Relaxed point defects in ScAlCO (P63mc)

Each is one defect in a periodic cell, named by the atoms that it adds and removes. Nearby atoms may have rearranged, and its site needn't be the most stable one. Unless it was free, the lattice is the bulk crystal's, which may come from another functional.

Sc in place of one O atom (Al18C18O17Sc19, charge +2, atomic moments summing to 0.8 μB), loosely relaxed in r2SCAN+rVV10:
72
Lattice="9.7178 0 0 4.8589 8.4158 0 0 0 10.1613" pbc="T T T"
Sc 9.714 1.815 0.081
Sc 9.71 7.446 0.063
C 3.309 3.745 1.328
C 6.423 3.747 1.332
C 4.863 6.418 1.316
C 4.859 0.911 1.407
C 8.094 6.513 1.422
C 11.346 6.514 1.418
C 1.583 0.925 1.528
C 8.126 0.919 1.494
C 9.728 3.667 1.528
Al 1.833 2.907 2.136
Al 7.901 2.886 2.126
Al 4.864 2.779 2.188
Al 3.243 5.572 2.189
Al 6.48 5.571 2.193
Al 9.722 5.573 2.233
Al 4.843 8.069 2.228
Al 8.095 8.391 2.236
Al 11.343 8.392 2.231
Sc 9.715 1.793 3.308
O 1.7 2.831 3.964
O 4.866 2.794 3.986
O 8.021 2.786 3.966
O 3.253 5.578 3.984
O 6.467 5.569 3.991
O 9.715 5.607 4.024
O 8.151 8.384 4.024
O 11.31 8.397 4.023
Sc 4.865 0.928 5.089
Sc 3.26 3.732 5.102
Sc 6.469 3.742 5.093
Sc 4.863 6.498 5.087
Sc 8.104 6.541 5.077
Sc 11.345 6.536 5.069
Sc 1.769 0.897 5.199
Sc 9.728 3.852 5.218
Sc 7.948 0.889 5.259
C 9.713 1.838 6.395
C 6.468 1.841 6.539
C 3.258 1.854 6.529
C 4.864 4.665 6.5
C 8.1 4.66 6.512
C 11.334 4.661 6.515
C 6.484 7.456 6.485
C 9.713 7.456 6.515
C 12.945 7.457 6.498
Al 1.621 2.787 7.299
Al 4.863 2.792 7.295
Al 8.103 2.795 7.303
Al 3.235 5.596 7.283
Al 6.489 5.601 7.285
Al 9.715 5.624 7.321
Al 4.867 8.389 7.275
Al 8.123 8.377 7.32
Al 11.296 8.362 7.333
O 4.86 2.753 9.074
O 8.134 2.77 9.086
O 11.307 2.764 9.086
O 6.508 5.6 9.068
O 9.719 5.581 9.107
O 12.935 5.595 9.066
O 4.864 8.412 9.074
O 8.093 8.381 9.104
O 11.336 8.38 9.11
Sc 3.251 1.821 10.121
Sc 6.464 1.823 10.125
Sc 4.857 4.638 10.086
Sc 8.09 4.664 10.124
Sc 11.34 4.663 10.115
Sc 6.477 7.444 10.145
Sc 12.947 7.443 10.138

Sc in place of one O atom (Al18C18O17Sc19, charge +4, atomic moments summing to 0.5 μB), loosely relaxed in r2SCAN+rVV10:
72
Lattice="9.7178 0 0 4.8589 8.4158 0 0 0 10.1613" pbc="T T T"
Sc 9.714 1.836 0.027
Sc 9.716 7.445 0.071
C 3.317 3.754 1.321
C 6.4 3.758 1.316
C 4.861 6.428 1.319
C 4.863 0.916 1.411
C 8.095 6.51 1.422
C 11.345 6.511 1.415
C 1.569 0.928 1.571
C 8.153 0.925 1.568
C 9.722 3.634 1.573
Al 1.873 2.911 2.128
Al 7.843 2.918 2.124
Al 4.863 8.13 2.063
Al 4.859 2.785 2.193
Al 3.244 5.583 2.188
Al 6.475 5.585 2.189
Al 9.721 5.57 2.249
Al 8.102 8.385 2.243
Al 11.337 8.384 2.243
Sc 9.715 1.876 3.215
O 8.048 2.775 3.949
O 1.668 2.775 3.954
O 4.863 2.797 3.992
O 3.26 5.576 3.989
O 6.457 5.573 3.99
O 9.721 5.59 4.039
O 8.122 8.395 4.036
O 11.322 8.395 4.035
Sc 4.866 0.914 5.072
Sc 3.266 3.741 5.091
Sc 6.47 3.74 5.09
Sc 4.865 6.456 5.126
Sc 8.105 6.533 5.064
Sc 11.343 6.534 5.069
Sc 1.789 0.911 5.267
Sc 7.945 0.906 5.27
Sc 9.728 3.848 5.266
C 9.717 1.831 6.414
C 3.248 1.845 6.528
C 6.47 1.843 6.529
C 4.859 4.655 6.49
C 8.102 4.653 6.521
C 11.335 4.653 6.523
C 6.482 7.456 6.486
C 9.718 7.454 6.514
C 12.951 7.457 6.493
Al 1.629 2.79 7.317
Al 4.862 2.778 7.289
Al 8.092 2.791 7.315
Al 6.497 5.593 7.28
Al 9.716 5.633 7.335
Al 12.942 5.593 7.28
Al 4.862 8.382 7.284
Al 8.142 8.359 7.331
Al 11.295 8.362 7.332
O 1.591 2.753 9.107
O 4.857 2.751 9.069
O 8.129 2.756 9.106
O 6.503 5.596 9.062
O 9.719 5.576 9.119
O 12.932 5.593 9.061
O 4.862 8.414 9.086
O 8.096 8.386 9.112
O 11.342 8.387 9.112
Sc 3.278 1.829 10.109
Sc 6.435 1.828 10.115
Sc 4.854 4.642 10.079
Sc 8.082 4.674 10.115
Sc 11.35 4.673 10.112
Sc 6.501 7.42 10.095
Sc 12.928 7.419 10.1

Sc in place of one C atom (Al18C17O18Sc19, charge +1), loosely relaxed in r2SCAN+rVV10:
72
Lattice="9.7178 0 0 4.8589 8.4158 0 0 0 10.1613" pbc="T T T"
Sc 6.429 1.823 0.012
Sc 12.893 7.461 0.01
Sc 3.17 1.779 0.133
Sc 4.839 4.661 0.095
Sc 11.224 4.66 0.13
C 8.042 0.901 1.339
C 1.564 0.898 1.401
C 4.817 0.904 1.397
C 3.188 3.711 1.441
C 6.42 3.71 1.407
C 9.66 3.711 1.399
C 4.804 6.507 1.402
C 8.045 6.514 1.385
C 11.294 6.52 1.395
Al 8.054 2.763 2.148
Al 14.519 8.398 2.146
Al 4.815 2.779 2.217
Al 11.262 2.76 2.202
Al 6.447 5.592 2.199
Al 9.646 5.616 2.176
Al 12.911 5.586 2.215
Al 8.063 8.351 2.178
Al 11.292 8.389 2.177
O 8.039 2.794 3.939
O 14.544 8.365 3.937
O 6.491 0.012 3.967
O 4.824 2.777 3.998
O 11.293 2.771 4.003
O 6.454 5.593 3.974
O 12.916 5.593 3.999
O 9.71 5.668 3.953
O 8.135 8.382 3.955
Sc 1.624 0.814 4.888
Sc 9.616 3.808 4.87
Sc 4.878 0.898 5.015
Sc 6.48 3.758 5.044
Sc 4.876 6.532 5.038
Sc 11.316 6.581 5.025
Sc 8.146 0.957 5.076
Sc 3.211 3.724 5.065
Sc 8.083 6.539 5.139
C 6.541 1.826 6.429
C 12.949 7.546 6.428
C 3.237 1.917 6.547
C 4.79 4.631 6.523
C 11.375 4.645 6.541
C 8.049 4.676 6.453
C 6.456 7.432 6.457
C 9.706 7.471 6.486
Sc 10.817 2.509 7.106
Al 5.041 2.692 7.168
Al 12.951 5.814 7.167
Al 3.198 0.012 7.275
Al 8.093 2.821 7.288
Al 6.444 5.588 7.275
Al 9.706 5.561 7.274
Al 4.865 8.391 7.278
Al 11.328 8.41 7.26
Al 3.063 3.63 8.048
O 4.582 2.891 8.93
O 3.176 5.322 8.927
O 11.306 8.396 9.048
O 7.879 2.848 9.086
O 1.74 2.866 9.069
O 6.416 5.579 9.067
O 9.675 5.572 9.069
O 4.798 8.243 9.085
O 8.042 8.398 9.071
Sc 9.637 1.823 9.979
Sc 8.027 4.651 10.141
Sc 6.426 7.432 10.141
Sc 9.66 7.447 10.104

Sc in place of one C atom (Al18C17O18Sc19, charge +3, atomic moments summing to 1.4 μB), loosely relaxed in r2SCAN+rVV10:
72
Lattice="9.7178 0 0 4.8589 8.4158 0 0 0 10.1613" pbc="T T T"
Sc 3.23 1.865 0.029
Sc 11.28 4.712 0.032
Sc 9.645 1.898 0.091
Sc 6.486 7.477 0.07
Sc 12.883 7.5 0.059
C 1.607 0.95 1.447
C 4.842 0.956 1.38
C 8.07 0.956 1.403
C 3.217 3.762 1.382
C 6.464 3.757 1.405
C 9.694 3.761 1.391
C 4.839 6.562 1.401
C 8.083 6.556 1.39
C 11.311 6.565 1.405
Al 6.446 0.034 2.193
Al 9.679 0.008 2.186
Al 4.85 2.823 2.174
Al 8.069 2.827 2.217
Al 11.317 2.843 2.176
Al 6.464 5.611 2.189
Al 9.686 5.623 2.193
Al 12.939 5.625 2.171
Al 8.122 8.412 2.174
O 6.486 0.044 3.992
O 9.683 0.018 3.979
O 4.845 2.809 3.971
O 8.131 2.794 4.019
O 11.326 2.852 3.969
O 6.48 5.628 3.983
O 9.706 5.596 3.988
O 12.943 5.638 3.96
O 8.183 8.377 3.963
Sc 1.695 0.92 4.735
Sc 3.265 3.779 4.926
Sc 4.864 6.551 4.949
Sc 6.491 3.743 5.029
Sc 11.301 6.589 4.994
Sc 4.886 0.947 5.059
Sc 8.087 0.933 5.071
Sc 9.725 3.769 5.088
Sc 8.117 6.531 5.059
C 11.316 4.786 6.417
C 3.154 1.877 6.502
C 6.447 1.885 6.461
C 4.834 4.712 6.465
C 8.104 4.684 6.453
C 6.437 7.513 6.518
C 9.709 7.5 6.456
C 12.922 7.485 6.462
Al 12.875 5.63 7.211
Al 6.463 0.022 7.285
Al 4.869 2.82 7.261
Al 8.02 2.844 7.297
Al 6.528 5.549 7.26
Al 9.696 5.648 7.276
Al 8.14 8.393 7.267
Sc 0.803 1.274 7.426
Al 2.137 3.28 7.397
Al 4.767 7.457 7.545
O 4.814 2.828 9.049
O 11.263 2.773 8.992
O 6.442 5.647 9.046
O 12.955 5.659 9.01
O 14.553 8.41 9.038
O 3.187 0.028 9.055
O 6.465 0.015 9.065
O 8.066 2.829 9.087
O 9.707 5.622 9.055
Sc 6.444 1.888 10.139
Sc 4.831 4.687 10.146
Sc 8.069 4.687 10.146
Sc 9.691 7.492 10.127

Sc in place of one C atom (Al18C17O18Sc19, charge +5), loosely relaxed in r2SCAN+rVV10:
72
Lattice="9.7178 0 0 4.8589 8.4158 0 0 0 10.1613" pbc="T T T"
Sc 11.304 4.704 0
Sc 9.708 1.916 0.085
Sc 4.852 4.668 0.107
Sc 6.531 7.546 0.149
Sc 12.892 7.547 0.146
C 4.861 0.981 1.357
C 8.092 0.979 1.448
C 3.234 3.791 1.385
C 6.486 3.791 1.39
C 9.719 3.783 1.367
C 8.109 6.574 1.387
C 11.332 6.573 1.388
C 1.631 0.98 1.457
C 4.863 6.593 1.456
Al 3.302 0.041 2.167
Al 6.421 0.045 2.17
Al 9.717 0.044 2.237
Al 4.859 2.815 2.178
Al 8.084 2.858 2.178
Al 11.349 2.862 2.176
Al 6.486 5.653 2.214
Al 9.717 5.657 2.165
Al 12.952 5.653 2.211
O 3.315 0.015 3.964
O 6.422 0.018 3.971
O 4.857 2.828 3.974
O 8.111 2.851 3.98
O 11.33 2.862 3.976
O 9.723 5.641 3.967
O 6.492 5.675 4.008
O 12.945 5.675 4.005
O 9.718 0.123 4.054
Sc 1.764 0.971 4.801
Sc 7.966 0.967 4.835
Sc 6.462 3.786 4.95
Sc 3.268 3.791 4.951
Sc 9.716 3.827 4.971
Sc 8.14 6.585 5.024
Sc 11.297 6.585 5.003
Sc 4.865 0.961 5.106
Sc 4.865 6.613 5.058
C 3.215 1.902 6.445
C 6.492 1.908 6.448
C 8.166 4.685 6.399
C 11.269 4.69 6.403
C 4.856 4.782 6.519
C 6.42 7.524 6.538
C 9.721 7.519 6.471
C 13.043 7.533 6.558
Sc 9.771 0.563 7.207
Al 6.657 5.54 7.156
Al 12.774 5.549 7.15
Al 3.226 0.032 7.293
Al 6.508 0.034 7.296
Al 4.859 2.887 7.283
Al 7.966 2.944 7.264
Al 1.756 2.957 7.262
Al 9.719 5.661 7.263
Al 4.849 6.694 8.109
O 3.43 5.791 8.93
O 6.281 5.793 8.929
O 8.153 2.803 9.022
O 11.274 2.786 9.015
O 9.715 5.628 9.043
O 3.217 0.04 9.076
O 6.502 0.042 9.079
O 4.857 2.867 9.065
O 4.867 8.27 9.083
Sc 3.242 1.9 10.125
Sc 6.463 1.901 10.121
Sc 9.712 7.519 10.085
Sc 8.114 4.705 10.159

Sc in place of one C atom (Al18C17O18Sc19, charge -1), relaxed in r2SCAN+rVV10:
72
Lattice="9.7178 0 0 4.8589 8.4158 0 0 0 10.1613" pbc="T T T"
Sc 6.473 1.849 0.013
Sc 3.228 1.852 0.009
Sc 8.103 4.671 0.031
Sc 11.314 4.666 0.018
Sc 6.483 7.473 0.026
Sc 9.71 7.473 0
Sc 12.934 7.478 0.017
Sc 9.729 1.867 0.301
C 4.862 0.925 1.4
C 3.241 3.734 1.404
C 6.483 3.731 1.411
C 9.717 3.745 1.449
C 8.105 6.545 1.402
C 11.338 6.544 1.4
C 4.859 6.552 1.407
C 1.63 0.922 1.457
C 8.09 0.925 1.457
Al 3.245 0.001 2.218
Al 4.859 2.798 2.161
Al 3.239 5.608 2.163
Al 6.478 5.609 2.174
Al 9.722 5.611 2.218
Al 11.339 8.413 2.219
Al 1.644 2.813 2.258
Al 8.078 2.808 2.263
Al 4.857 8.392 2.266
O 4.851 2.802 3.933
O 3.24 5.599 3.934
O 6.474 5.605 3.945
O 3.231 0.017 3.992
O 6.493 0.006 3.994
O 9.719 0.01 4.041
O 8.109 2.795 4.039
O 11.328 2.795 4.034
O 9.727 5.581 3.991
Sc 3.275 3.769 4.969
Sc 6.448 3.76 4.973
Sc 4.855 6.518 4.996
Sc 4.878 0.925 5.059
Sc 8.114 6.564 5.062
Sc 11.342 6.578 5.065
Sc 1.614 0.941 5.215
Sc 8.149 0.966 5.244
Sc 9.72 3.749 5.205
C 4.855 4.671 6.448
C 3.313 1.846 6.479
C 6.393 1.868 6.459
C 8.077 4.768 6.465
C 11.351 4.755 6.483
C 6.542 7.412 6.455
C 12.914 7.404 6.453
C 9.727 7.49 6.501
Al 4.853 2.811 7.26
Al 2.025 3.041 7.252
Al 7.663 3.071 7.253
Al 3.243 5.606 7.262
Al 6.476 5.612 7.26
Al 9.716 5.64 7.282
Al 4.87 7.92 7.256
Al 8.117 8.401 7.28
Al 11.334 8.413 7.275
Sc 9.694 1.87 7.955
O 0.025 0.012 9.011
O 8.111 2.826 9.006
O 11.301 2.793 9.008
O 3.225 0.003 9.062
O 6.495 0.013 9.058
O 4.86 2.819 9.058
O 3.245 5.615 9.06
O 6.485 5.618 9.064
O 9.712 5.606 9.064
Sc 4.852 4.664 10.141

Sc in place of one C atom (Al18C17O18Sc19, charge +2, atomic moments summing to 0.6 μB), loosely relaxed in r2SCAN+rVV10:
72
Lattice="9.7178 0 0 4.8589 8.4158 0 0 0 10.1613" pbc="T T T"
Sc 12.903 7.463 0
Sc 3.182 1.778 0.133
Sc 4.839 4.662 0.094
Sc 11.23 4.669 0.133
C 8.053 0.908 1.339
C 1.571 0.904 1.404
C 4.826 0.91 1.388
C 3.192 3.713 1.443
C 6.429 3.71 1.39
C 9.668 3.713 1.406
C 4.808 6.514 1.393
C 8.051 6.517 1.375
C 11.301 6.528 1.389
Al 4.82 2.78 2.213
Al 8.052 2.773 2.159
Al 11.275 2.767 2.217
Al 6.454 5.595 2.189
Al 9.648 5.621 2.177
Al 12.915 5.588 2.215
Al 8.071 8.35 2.177
Al 11.298 8.393 2.175
Al 14.528 8.39 2.161
O 6.492 0.014 3.968
O 4.823 2.774 3.995
O 8.05 2.789 3.951
O 11.273 2.763 4.013
O 6.449 5.591 3.966
O 12.911 5.593 3.998
O 9.705 5.663 3.955
O 8.132 8.385 3.956
O 14.544 8.385 3.954
Sc 1.64 0.805 4.899
Sc 9.614 3.824 4.882
Sc 4.872 0.895 5.01
Sc 6.464 3.76 5.025
Sc 4.866 6.524 5.026
Sc 11.309 6.579 5.02
Sc 8.119 0.945 5.069
Sc 3.198 3.718 5.061
Sc 8.078 6.535 5.133
C 6.526 1.821 6.427
C 8.036 4.683 6.448
C 6.454 7.422 6.449
C 12.939 7.54 6.425
C 4.778 4.626 6.52
C 11.362 4.628 6.546
C 9.701 7.469 6.483
C 3.213 1.916 6.552
Sc 10.803 2.506 7.141
Al 5.027 2.688 7.163
Al 12.94 5.809 7.164
Al 3.196 0.006 7.277
Al 8.051 2.841 7.259
Al 6.432 5.583 7.274
Al 9.7 5.567 7.274
Al 4.863 8.349 7.266
Al 11.319 8.404 7.262
Al 3.063 3.632 8.049
O 4.584 2.888 8.932
O 3.174 5.325 8.931
O 7.973 2.817 9.07
O 1.731 2.866 9.079
O 6.414 5.574 9.068
O 9.68 5.57 9.069
O 4.808 8.3 9.075
O 8.044 8.399 9.072
O 11.312 8.399 9.05
Sc 9.649 1.823 10.083
Sc 8.038 4.652 10.127
Sc 6.431 7.435 10.129
Sc 9.665 7.448 10.096
Sc 6.44 1.83 10.156

Sc in place of one C atom (Al18C17O18Sc19, charge +4, atomic moments summing to 0.7 μB), loosely relaxed in r2SCAN+rVV10:
72
Lattice="9.7178 0 0 4.8589 8.4158 0 0 0 10.1613" pbc="T T T"
Sc 9.707 1.915 0.077
Sc 4.852 4.675 0.099
Sc 12.896 7.549 0.144
Sc 6.528 7.55 0.147
C 1.629 0.983 1.439
C 4.861 0.982 1.357
C 8.093 0.981 1.441
C 3.232 3.791 1.375
C 6.486 3.793 1.383
C 9.72 3.783 1.362
C 8.11 6.575 1.385
C 11.332 6.573 1.382
C 4.861 6.597 1.459
Al 3.295 0.046 2.176
Al 6.425 0.046 2.172
Al 9.719 0.052 2.249
Al 4.859 2.818 2.174
Al 8.085 2.858 2.18
Al 11.35 2.855 2.183
Al 6.486 5.653 2.213
Al 9.718 5.656 2.169
Al 12.95 5.652 2.21
O 3.314 0.008 3.961
O 6.431 0.011 3.967
O 4.862 2.839 3.963
O 8.107 2.852 3.978
O 11.337 2.856 3.978
O 9.731 5.633 3.964
O 6.49 5.669 4.001
O 12.946 5.668 4
O 9.713 0.129 4.058
Sc 1.764 0.969 4.892
Sc 7.957 0.978 4.874
Sc 3.271 3.781 4.962
Sc 6.462 3.786 4.972
Sc 9.718 3.81 4.997
Sc 8.131 6.59 5.031
Sc 11.296 6.582 5.006
Sc 4.858 0.969 5.11
Sc 4.866 6.622 5.06
C 3.276 1.916 6.443
C 6.468 1.917 6.438
C 8.161 4.684 6.402
C 11.272 4.676 6.412
C 4.86 4.788 6.523
C 6.432 7.52 6.527
C 9.723 7.511 6.475
C 13.026 7.517 6.549
Sc 9.726 0.604 7.203
Al 1.751 2.902 7.231
Al 7.987 2.911 7.246
Al 6.659 5.544 7.159
Al 12.776 5.541 7.154
Al 3.228 0.037 7.284
Al 6.501 0.034 7.287
Al 4.867 2.885 7.277
Al 9.72 5.651 7.26
Al 4.853 6.722 8.084
O 3.44 5.8 8.93
O 6.277 5.802 8.931
O 8.136 2.813 9.027
O 11.277 2.782 9.003
O 9.714 5.628 9.043
O 3.218 0.04 9.072
O 6.501 0.044 9.074
O 4.86 2.872 9.066
O 4.864 8.276 9.092
Sc 3.238 1.9 10.117
Sc 6.464 1.904 10.116
Sc 9.712 7.519 10.088
Sc 8.112 4.703 10.154
Sc 11.302 4.698 10.153

Al in place of one O atom (Al19C18O17Sc18, charge +3), loosely relaxed in r2SCAN+rVV10:
72
Lattice="9.7178 0 0 4.8589 8.4158 0 0 0 10.1613" pbc="T T T"
Sc 12.962 7.483 0.037
Sc 8.088 4.675 0.051
C 1.669 0.967 1.376
C 4.799 0.973 1.352
C 3.242 3.673 1.351
C 6.471 3.742 1.407
C 9.721 3.742 1.413
C 8.097 6.552 1.415
C 8.088 0.89 1.499
C 4.813 6.567 1.499
C 11.379 6.573 1.488
Al 6.286 0.103 2.103
Al 3.228 5.397 2.101
Al 3.242 0.002 2.197
Al 0.181 0.113 2.179
Al 4.858 2.808 2.193
Al 8.092 2.803 2.224
Al 11.338 2.812 2.195
Al 6.47 5.612 2.228
Al 9.725 5.619 2.23
Al 12.972 7.493 3.168
O 12.941 5.783 3.905
O 11.475 8.322 3.907
O 3.262 0.02 3.992
O 1.648 2.819 3.989
O 4.852 2.805 3.993
O 8.094 2.802 4.016
O 6.471 5.613 4.02
O 9.727 5.617 4.021
Sc 1.701 0.986 5.12
Sc 4.874 0.951 5.092
Sc 9.724 3.747 5.057
Sc 3.251 3.752 5.091
Sc 6.5 3.756 5.056
Sc 8.105 6.556 5.059
Sc 8.09 1.031 5.225
Sc 4.931 6.501 5.222
Sc 11.271 6.514 5.239
C 3.247 1.877 6.46
C 6.477 1.868 6.493
C 9.728 1.87 6.479
C 4.858 4.68 6.493
C 8.098 4.677 6.495
C 11.336 4.673 6.503
C 6.483 7.493 6.477
C 9.715 7.483 6.506
C 12.959 7.485 6.491
Al 0.011 0.009 7.299
Al 6.477 0.002 7.317
Al 4.872 2.817 7.279
Al 8.106 2.845 7.306
Al 11.332 2.819 7.285
Al 6.515 5.603 7.306
Al 9.685 5.594 7.311
Al 12.955 5.613 7.312
Al 8.105 8.408 7.286
O 6.481 0.002 9.099
O 9.716 0.002 9.093
O 4.866 2.811 9.061
O 8.1 2.802 9.09
O 11.319 2.805 9.066
O 6.474 5.62 9.089
O 9.717 5.611 9.096
O 12.955 5.618 9.094
O 8.085 8.404 9.068
Sc 3.228 1.865 10.119
Sc 6.467 1.893 10.109
Sc 9.711 1.882 10.136
Sc 4.869 4.657 10.108
Sc 11.311 4.655 10.116
Sc 6.48 7.472 10.143
Sc 9.683 7.47 10.116

Al in place of one O atom (Al19C18O17Sc18, charge +5), loosely relaxed in r2SCAN+rVV10:
72
Lattice="9.7178 0 0 4.8589 8.4158 0 0 0 10.1613" pbc="T T T"
Sc 8.094 4.677 0.04
C 1.676 0.97 1.343
C 4.78 0.989 1.332
C 3.244 3.649 1.332
C 6.469 3.738 1.404
C 9.721 3.735 1.4
C 8.093 6.554 1.399
C 11.395 6.583 1.521
C 8.1 0.83 1.69
C 4.773 6.598 1.683
Al 0.182 0.107 2.015
Al 6.205 0.139 2.148
Al 3.217 5.31 2.146
Al 4.856 2.806 2.204
Al 8.099 2.822 2.247
Al 11.328 2.801 2.192
Al 6.491 5.609 2.249
Al 9.72 5.615 2.237
Al 8.087 8.413 2.192
Al 12.846 7.425 2.926
O 12.932 5.796 3.915
O 11.478 8.309 3.919
O 3.261 0.028 3.987
O 1.652 2.814 3.987
O 4.851 2.806 3.996
O 8.094 2.822 4.033
O 6.49 5.606 4.035
O 9.726 5.617 4.024
Sc 4.866 0.943 5.086
Sc 3.245 3.752 5.085
Sc 6.504 3.76 5.065
Sc 9.725 3.754 5.068
Sc 8.111 6.552 5.07
Sc 1.739 1.011 5.155
Sc 8.036 1.05 5.223
Sc 4.921 6.444 5.222
Sc 11.281 6.519 5.229
C 3.257 1.884 6.476
C 6.486 1.873 6.499
C 9.728 1.867 6.472
C 4.862 4.685 6.495
C 8.105 4.682 6.517
C 11.347 4.682 6.516
C 6.48 7.493 6.473
C 9.727 7.491 6.518
C 12.975 7.494 6.471
Al 0.014 0.011 7.287
Al 6.477 0.011 7.317
Al 4.877 2.821 7.273
Al 8.112 2.849 7.311
Al 11.332 2.832 7.277
Al 3.245 5.609 7.312
Al 6.521 5.603 7.31
Al 9.697 5.602 7.319
Al 8.117 8.404 7.278
O 6.52 0.018 9.119
O 4.882 2.826 9.064
O 8.094 2.776 9.106
O 11.324 2.814 9.063
O 3.272 5.642 9.114
O 6.448 5.624 9.105
O 9.732 5.62 9.111
O 8.098 8.403 9.063
O 14.564 8.411 9.105
Sc 3.233 1.867 10.098
Sc 6.437 1.921 10.105
Sc 9.745 1.929 10.064
Sc 4.877 4.625 10.111
Sc 11.31 4.659 10.122
Sc 6.542 7.478 10.065
Sc 9.687 7.465 10.123
Sc 12.927 7.464 10.115

Al in place of one O atom (Al19C18O17Sc18, charge -1, atomic moments summing to 1.1 μB), relaxed in r2SCAN+rVV10:
72
Lattice="9.7178 0 0 4.8589 8.4158 0 0 0 10.1613" pbc="T T T"
Sc 3.252 1.872 0.005
Sc 6.457 1.87 0.01
Sc 8.095 4.664 0.067
Sc 11.329 4.666 0.062
Sc 9.715 7.47 0.066
C 1.655 0.948 1.229
C 8.077 0.95 1.24
C 4.867 6.489 1.226
C 4.864 0.936 1.432
C 3.244 3.734 1.428
C 6.484 3.735 1.424
C 9.723 3.724 1.436
C 8.091 6.551 1.433
C 11.355 6.551 1.436
Al 4.869 8.387 1.705
Al 3.204 0.011 2.203
Al 6.521 0.011 2.205
Al 1.616 2.762 2.201
Al 4.862 2.806 2.221
Al 8.109 2.762 2.202
Al 3.274 5.629 2.197
Al 6.451 5.629 2.195
Al 9.721 5.607 2.225
Al 9.706 0.061 3.898
O 3.267 0.048 3.999
O 6.445 0.047 4.001
O 1.681 2.807 3.997
O 4.859 2.807 4.016
O 8.04 2.813 3.995
O 3.263 5.562 3.993
O 6.461 5.563 3.989
O 9.719 5.608 4.003
Sc 4.866 0.944 5.086
Sc 6.484 3.75 5.095
Sc 9.721 3.709 5.059
Sc 3.246 3.751 5.089
Sc 8.079 6.564 5.065
Sc 11.364 6.566 5.061
Sc 4.863 6.415 5.234
Sc 1.767 1.016 5.268
Sc 7.96 1.017 5.29
C 8.101 4.679 6.461
C 11.33 4.684 6.462
C 9.72 7.468 6.462
C 3.268 1.889 6.576
C 6.445 1.888 6.58
C 9.716 1.934 6.604
C 4.855 4.655 6.569
C 6.53 7.456 6.585
C 12.911 7.46 6.59
Al 0.006 0.003 7.23
Al 4.858 2.814 7.338
Al 8.096 2.868 7.32
Al 11.337 2.869 7.316
Al 6.52 5.586 7.305
Al 9.718 5.609 7.277
Al 12.914 5.589 7.306
Al 8.154 8.388 7.313
Al 11.284 8.387 7.316
O 4.862 8.407 9.032
O 4.867 2.802 9.101
O 8.061 2.878 9.087
O 11.378 2.88 9.085
O 6.528 5.537 9.074
O 12.911 5.54 9.077
O 9.721 5.61 9.079
O 8.188 8.407 9.082
O 11.256 8.404 9.085
Sc 9.715 1.905 10.011
Sc 6.524 7.444 10.001
Sc 12.909 7.445 10.005
Sc 4.854 4.65 10.152

Al in place of one O atom (Al19C18O17Sc18, charge -3), loosely relaxed in r2SCAN+rVV10:
72
Lattice="9.7178 0 0 4.8589 8.4158 0 0 0 10.1613" pbc="T T T"
Sc 6.464 1.877 0.014
Sc 8.097 4.669 0.07
Sc 11.338 4.675 0.062
Sc 9.723 7.479 0.071
C 1.675 0.968 1.191
C 8.098 0.954 1.235
C 4.876 6.518 1.232
C 4.874 0.947 1.415
C 3.255 3.743 1.413
C 6.487 3.741 1.411
C 9.729 3.732 1.436
C 8.096 6.559 1.435
C 11.361 6.557 1.444
Al 0.057 0.017 1.752
Al 3.207 0.025 2.195
Al 6.535 0.017 2.209
Al 1.625 2.767 2.189
Al 4.867 2.811 2.232
Al 8.116 2.765 2.202
Al 3.284 5.641 2.202
Al 6.452 5.641 2.201
Al 9.725 5.613 2.234
Al 14.487 8.391 3.938
O 3.298 0.083 3.973
O 6.36 0.064 3.983
O 1.714 2.827 3.97
O 4.854 2.805 4.019
O 7.994 2.84 3.977
O 3.252 5.478 3.98
O 6.461 5.491 3.971
O 9.716 5.605 4.002
Sc 11.405 6.589 5.038
Sc 4.859 0.942 5.127
Sc 3.239 3.734 5.13
Sc 6.482 3.742 5.147
Sc 9.713 3.67 5.052
Sc 8.039 6.577 5.062
Sc 1.724 0.986 5.166
Sc 4.846 6.404 5.218
Sc 7.964 0.993 5.259
C 8.102 4.677 6.478
C 11.324 4.683 6.466
C 9.719 7.462 6.464
C 3.248 1.875 6.592
C 6.442 1.884 6.604
C 9.705 1.932 6.624
C 4.85 4.647 6.606
C 6.533 7.443 6.612
C 12.905 7.455 6.655
Al 4.868 8.413 7.211
Al 4.845 2.802 7.342
Al 11.331 2.85 7.299
Al 8.089 2.858 7.317
Al 6.515 5.581 7.308
Al 9.717 5.609 7.265
Al 12.908 5.583 7.315
Al 8.139 8.393 7.298
Al 11.282 8.383 7.323
O 4.878 8.413 9.025
O 4.88 2.811 9.103
O 8.067 2.895 9.087
O 11.381 2.905 9.073
O 6.535 5.54 9.082
O 12.914 5.539 9.091
O 9.729 5.615 9.079
O 8.206 8.407 9.077
O 11.252 8.406 9.099
Sc 9.726 1.908 9.985
Sc 6.532 7.457 9.986
Sc 12.931 7.461 10
Sc 3.263 1.882 10.148
Sc 4.859 4.659 10.158
